Relaxed point defects in Hf2Al4C5 (R-3m)

Each is one defect in a periodic cell, named by the atoms that it adds and removes. Nearby atoms may have rearranged, and its site needn't be the most stable one. Unless it was free, the lattice is the bulk crystal's, which may come from another functional.

One interstitial B atom (Al28BC35Hf14), relaxed in PBEsol with the lattice free:
78
Lattice="-8.2577 -2.8605 0 14.8638 -2.8605 0 24.7731 -4.7676 13.6244" pbc="T T T"
Hf 13.215 -3.816 1.25
Hf 0.013 -3.819 1.281
Hf 3.312 -3.807 1.275
Hf 6.606 -3.805 1.281
Hf 9.904 -3.824 1.281
Hf 1.658 -0.966 1.275
Hf 4.946 -0.954 1.275
C 4.96 -4.754 2.657
C 8.245 -4.771 2.696
C 11.549 -4.775 2.657
C 14.878 -4.779 2.657
C 3.306 -1.909 2.681
C 6.615 -1.895 2.696
C 9.92 -1.921 2.696
Al 13.211 -5.704 3.472
Al 11.582 -2.869 3.472
Al 14.851 -2.875 3.472
Al 9.889 -5.726 3.57
Al 16.532 -5.741 3.57
Al 8.26 -2.862 3.579
Al 4.966 -2.841 3.57
B 13.215 -3.816 5.37
C 16.602 -5.844 5.537
C 9.765 -5.735 5.537
C 19.884 -5.59 5.537
C 13.206 -5.432 5.464
C 11.82 -3 5.464
C 14.619 -3.016 5.464
C 8.26 -2.862 5.545
Al 24.884 -4.89 5.892
Al 8.102 -4.803 5.892
Al 18.169 -4.769 5.893
Al 21.523 -4.615 5.892
Al 11.384 -4.86 6.015
Al 15.035 -4.879 6.015
Al 4.968 -4.569 6.015
Al 23.124 -5.723 7.707
Al 16.583 -5.795 7.817
Al 9.817 -5.744 7.817
Al 19.85 -5.63 7.817
C 23.058 -7.62 8.045
Al 13.214 -5.68 8.001
Al 26.465 -5.744 8.001
C 24.801 -4.832 8.045
C 21.514 -4.717 8.045
Al 14.829 -2.885 8.001
C 19.822 -7.573 8.073
C 11.514 -4.797 8.073
C 14.915 -4.798 8.073
C 18.169 -4.769 8.086
Al 26.386 -7.657 10.049
Al 19.818 -7.581 10.049
Al 23.12 -7.605 10.023
Al 14.91 -4.792 10.049
Al 18.169 -4.769 10.036
Al 21.496 -4.778 10.023
Al 24.757 -4.785 10.023
C 28.081 -8.581 10.842
C 26.428 -5.726 10.842
C 29.727 -5.722 10.842
C 24.758 -8.584 10.886
C 16.527 -5.738 10.886
C 19.83 -5.708 10.886
C 23.124 -5.723 10.887
Hf 29.732 -9.538 12.289
Hf 18.163 -6.675 12.29
Hf 21.473 -6.674 12.289
Hf 24.773 -6.678 12.289
Hf 28.079 -6.676 12.273
Hf 31.386 -6.672 12.29
Hf 34.687 -6.682 12.29
C 19.818 -7.633 13.585
C 23.124 -7.631 13.587
C 26.432 -7.63 13.585
C 29.728 -7.626 13.585
C 33.033 -7.63 13.593
C 36.335 -7.629 13.587
C 24.777 -4.769 13.587
